Relaxed structures from a DFT study of SiHCl2 adsorbed on Si-terminated hexagonal MoSi2(10-11)

They can include metastable forms and reference structures, such as a clean host or a free molecule. Learned potentials proposed many of the starting structures, and made any amorphous part.

A slab (Cl2HMo18Si43), relaxed in rev-vdW-DF2 with the first 27 atoms held:
64
Lattice="10.3614 0 0 -1.1248 10.3002 0 0 0 22.5" pbc="T T F"
Si 4.466 0.665 6
Si 9.451 2.389 6.018
Si 7.545 4.098 6
Si 2.169 5.822 6.018
Si 0.262 7.532 6
Si 5.248 9.255 6.018
Si 1.502 1.751 6.596
Si 4.58 5.184 6.596
Si 7.659 8.617 6.596
Si 7.383 1.099 7.139
Mo 5.476 2.832 7.148
Si 0.1 4.532 7.139
Mo 8.555 6.265 7.148
Si 3.179 7.965 7.139
Mo 1.273 9.699 7.148
Mo 9.818 0.487 7.717
Mo 2.536 3.92 7.717
Mo 5.614 7.354 7.717
Si 3.408 1.566 8.296
Mo 8.417 3.292 8.287
Si 6.487 4.999 8.296
Mo 1.134 6.726 8.287
Si -0.796 8.433 8.296
Mo 4.213 10.159 8.287
Si 0.491 2.657 8.839
Si 3.57 6.09 8.839
Si 6.649 9.524 8.839
Si 1.394 0.368 9.377
Si 6.367 2.1 9.426
Si 4.476 3.803 9.372
Si 9.451 5.54 9.43
Si 7.529 7.243 9.377
Si 2.16 8.965 9.434
Si 8.775 1.468 10.072
Si 1.503 4.902 10.053
Si 4.568 8.349 10.089
Mo 2.353 2.553 10.479
Mo 5.433 5.99 10.471
Mo 8.504 9.412 10.48
Si 4.273 0.834 10.586
Si 7.356 4.271 10.593
Si 0.067 7.702 10.618
Mo 9.79 3.623 11.135
Mo 6.703 0.193 11.178
Mo 2.516 7.045 11.178
Mo 5.27 3.048 11.612
Mo 1.057 9.922 11.62
Mo 8.352 6.47 11.69
Si 3.395 4.693 11.821
Si 0.313 1.284 11.852
Si 6.483 8.156 11.855
Si 7.68 2.392 12.215
Si 0.447 5.772 12.191
Si 3.452 9.283 12.239
Si 8.771 0.051 12.831
Si 3.238 1.744 12.834
Si 6.197 5.138 12.805
Si 4.591 6.912 12.828
Si 9.355 8.664 12.847
Si 1.48 3.436 12.851
Si 8.724 5.969 14.188
H -0.213 6.157 14.671
Cl 8.485 3.966 14.931
Cl 7.647 7.097 15.594

A slab (Cl2HMo18Si43), relaxed in rev-vdW-DF2 with the first 27 atoms held:
64
Lattice="10.3614 0 0 -1.1248 10.3002 0 0 0 22.5" pbc="T T F"
Si 4.466 0.665 6
Si 9.451 2.389 6.018
Si 7.545 4.098 6
Si 2.169 5.822 6.018
Si 0.262 7.532 6
Si 5.248 9.255 6.018
Si 1.502 1.751 6.596
Si 4.58 5.184 6.596
Si 7.659 8.617 6.596
Si 7.383 1.099 7.139
Mo 5.476 2.832 7.148
Si 0.1 4.532 7.139
Mo 8.555 6.265 7.148
Si 3.179 7.965 7.139
Mo 1.273 9.699 7.148
Mo 9.818 0.487 7.717
Mo 2.536 3.92 7.717
Mo 5.614 7.354 7.717
Si 3.408 1.566 8.296
Mo 8.417 3.292 8.287
Si 6.487 4.999 8.296
Mo 1.134 6.726 8.287
Si -0.796 8.433 8.296
Mo 4.213 10.159 8.287
Si 0.491 2.657 8.839
Si 3.57 6.09 8.839
Si 6.649 9.524 8.839
Si 1.382 0.377 9.382
Si 6.36 2.102 9.418
Si 4.467 3.804 9.367
Si 9.452 5.537 9.412
Si 7.551 7.234 9.367
Si 2.162 8.967 9.421
Si 4.558 8.339 10.034
Si 8.763 1.467 10.075
Si 1.483 4.904 10.067
Mo 2.348 2.551 10.487
Mo 5.42 5.993 10.484
Mo 8.519 9.405 10.535
Si 4.268 0.839 10.613
Si 7.348 4.251 10.56
Si 0.059 7.727 10.651
Mo 6.687 0.194 11.127
Mo 2.5 7.054 11.128
Mo 9.773 3.618 11.167
Mo 5.27 3.074 11.604
Mo 8.305 6.436 11.59
Mo 1.121 9.965 11.689
Si 0.272 1.251 11.845
Si 3.392 4.741 11.827
Si 6.393 8.142 11.83
Si 7.647 2.412 12.235
Si 0.356 5.813 12.202
Si 3.543 9.183 12.194
Si 8.625 0.081 12.814
Si 1.412 3.499 12.809
Si 6.288 5.154 12.819
Si 3.277 2.073 12.877
Si 4.543 6.881 12.874
Si 8.653 8.356 13.083
H 2.836 0.475 13.234
Si 0.351 9.136 13.969
Cl 1.293 7.572 15.015
Cl 1.104 0.22 15.494

A slab (Cl2HMo18Si43), relaxed in rev-vdW-DF2 with the first 27 atoms held:
64
Lattice="10.3614 0 0 -1.1248 10.3002 0 0 0 22.5" pbc="T T F"
Si 4.466 0.665 6
Si 9.451 2.389 6.018
Si 7.545 4.098 6
Si 2.169 5.822 6.018
Si 0.262 7.532 6
Si 5.248 9.255 6.018
Si 1.502 1.751 6.596
Si 4.58 5.184 6.596
Si 7.659 8.617 6.596
Si 7.383 1.099 7.139
Mo 5.476 2.832 7.148
Si 0.1 4.532 7.139
Mo 8.555 6.265 7.148
Si 3.179 7.965 7.139
Mo 1.273 9.699 7.148
Mo 9.818 0.487 7.717
Mo 2.536 3.92 7.717
Mo 5.614 7.354 7.717
Si 3.408 1.566 8.296
Mo 8.417 3.292 8.287
Si 6.487 4.999 8.296
Mo 1.134 6.726 8.287
Si -0.796 8.433 8.296
Mo 4.213 10.159 8.287
Si 0.491 2.657 8.839
Si 3.57 6.09 8.839
Si 6.649 9.524 8.839
Si 4.462 3.822 9.344
Si 1.389 0.368 9.374
Si 6.365 2.089 9.428
Si 9.433 5.54 9.417
Si 7.544 7.233 9.374
Si 2.165 8.969 9.418
Si 8.77 1.484 10.09
Si 1.48 4.905 10.066
Si 4.569 8.345 10.083
Mo 2.372 2.55 10.5
Mo 5.427 5.984 10.469
Mo 8.5 9.42 10.473
Si 4.263 0.839 10.609
Si 0.06 7.692 10.571
Si 7.341 4.233 10.652
Mo 9.806 3.647 11.116
Mo 6.707 0.189 11.17
Mo 2.499 7.067 11.172
Mo 5.235 3.08 11.636
Mo 8.346 6.473 11.608
Mo 1.033 9.889 11.608
Si 3.371 4.737 11.822
Si 6.484 8.14 11.847
Si 0.25 1.267 11.861
Si 0.381 5.861 12.226
Si 3.454 9.263 12.218
Si 7.609 2.373 12.351
Si 1.419 3.531 12.772
Si 6.28 5.243 12.833
Si 4.555 6.913 12.817
Si 9.366 8.58 12.814
Si 7.649 10.285 12.838
Si 2.816 1.599 12.939
H 8.056 2.707 13.745
Si 4.801 2.556 14.011
Cl 5.68 1.028 15.136
Cl 4.228 3.891 15.506

A slab (Cl2HMo18Si43), relaxed in rev-vdW-DF2 with the first 27 atoms held:
64
Lattice="10.3614 0 0 -1.1248 10.3002 0 0 0 22.5" pbc="T T F"
Si 4.466 0.665 6
Si 9.451 2.389 6.018
Si 7.545 4.098 6
Si 2.169 5.822 6.018
Si 0.262 7.532 6
Si 5.248 9.255 6.018
Si 1.502 1.751 6.596
Si 4.58 5.184 6.596
Si 7.659 8.617 6.596
Si 7.383 1.099 7.139
Mo 5.476 2.832 7.148
Si 0.1 4.532 7.139
Mo 8.555 6.265 7.148
Si 3.179 7.965 7.139
Mo 1.273 9.699 7.148
Mo 9.818 0.487 7.717
Mo 2.536 3.92 7.717
Mo 5.614 7.354 7.717
Si 3.408 1.566 8.296
Mo 8.417 3.292 8.287
Si 6.487 4.999 8.296
Mo 1.134 6.726 8.287
Si -0.796 8.433 8.296
Mo 4.213 10.159 8.287
Si 0.491 2.657 8.839
Si 3.57 6.09 8.839
Si 6.649 9.524 8.839
Si 1.388 0.372 9.373
Si 6.36 2.108 9.435
Si 4.469 3.808 9.368
Si 9.436 5.542 9.424
Si 7.545 7.234 9.378
Si 2.159 8.972 9.433
Si 8.768 1.481 10.093
Si 1.483 4.918 10.079
Si 4.564 8.349 10.088
Mo 2.336 2.56 10.473
Mo 5.424 5.991 10.467
Mo 8.496 9.42 10.471
Si 4.267 0.849 10.586
Si 7.349 4.238 10.639
Si 0.069 7.71 10.596
Mo 9.799 3.643 11.146
Mo 6.702 0.192 11.175
Mo 2.504 7.064 11.186
Mo 5.245 3.062 11.598
Mo 8.338 6.478 11.621
Mo 1.046 9.927 11.616
Si 0.3 1.287 11.841
Si 3.391 4.715 11.81
Si 6.479 8.143 11.838
Si 0.386 5.834 12.225
Si 3.454 9.305 12.234
Si 7.654 2.377 12.371
Si 3.23 1.739 12.835
Si 1.485 3.445 12.816
Si 6.251 5.172 12.81
Si 4.558 6.894 12.817
Si 9.376 8.602 12.828
Si 7.64 10.292 12.809
Si 7.902 2.7 14.708
H 7.51 4.066 15.157
Cl 9.796 2.378 15.5
Cl 6.608 1.356 15.616

A slab (Cl2HMo18Si43), relaxed in rev-vdW-DF2 with the first 27 atoms held:
64
Lattice="10.3614 0 0 -1.1248 10.3002 0 0 0 22.5" pbc="T T F"
Si 4.466 0.665 6
Si 9.451 2.389 6.018
Si 7.545 4.098 6
Si 2.169 5.822 6.018
Si 0.262 7.532 6
Si 5.248 9.255 6.018
Si 1.502 1.751 6.596
Si 4.58 5.184 6.596
Si 7.659 8.617 6.596
Si 7.383 1.099 7.139
Mo 5.476 2.832 7.148
Si 0.1 4.532 7.139
Mo 8.555 6.265 7.148
Si 3.179 7.965 7.139
Mo 1.273 9.699 7.148
Mo 9.818 0.487 7.717
Mo 2.536 3.92 7.717
Mo 5.614 7.354 7.717
Si 3.408 1.566 8.296
Mo 8.417 3.292 8.287
Si 6.487 4.999 8.296
Mo 1.134 6.726 8.287
Si -0.796 8.433 8.296
Mo 4.213 10.159 8.287
Si 0.491 2.657 8.839
Si 3.57 6.09 8.839
Si 6.649 9.524 8.839
Si 1.4 0.371 9.356
Si 6.341 2.119 9.416
Si 4.456 3.797 9.4
Si 9.443 5.53 9.422
Si 7.545 7.231 9.365
Si 2.17 8.965 9.413
Si 8.728 1.474 10.007
Si 1.493 4.902 10.087
Si 4.571 8.343 10.084
Mo 2.353 2.525 10.54
Mo 5.421 5.989 10.476
Mo 8.512 9.426 10.483
Si 7.348 4.265 10.591
Si 0.069 7.678 10.558
Si 4.262 0.826 10.674
Mo 6.734 0.205 11.092
Mo 9.781 3.639 11.142
Mo 2.505 7.048 11.185
Mo 5.346 3.06 11.638
Mo 8.329 6.493 11.601
Mo 1 9.869 11.587
Si 0.144 1.256 11.738
Si 3.426 4.691 11.838
Si 6.446 8.146 11.851
Si 7.743 2.359 12.195
Si 0.354 5.884 12.248
Si 3.424 9.232 12.277
Si 1.436 3.597 12.806
Si 6.32 5.207 12.822
Si 4.564 6.877 12.847
Si 9.346 8.569 12.821
Si 7.588 10.29 12.847
Si 2.158 1.42 13.104
Cl 4.713 2.075 14.081
Si 3.986 10.201 14.321
H 5.382 10.208 14.847
Cl 2.741 9.747 15.916
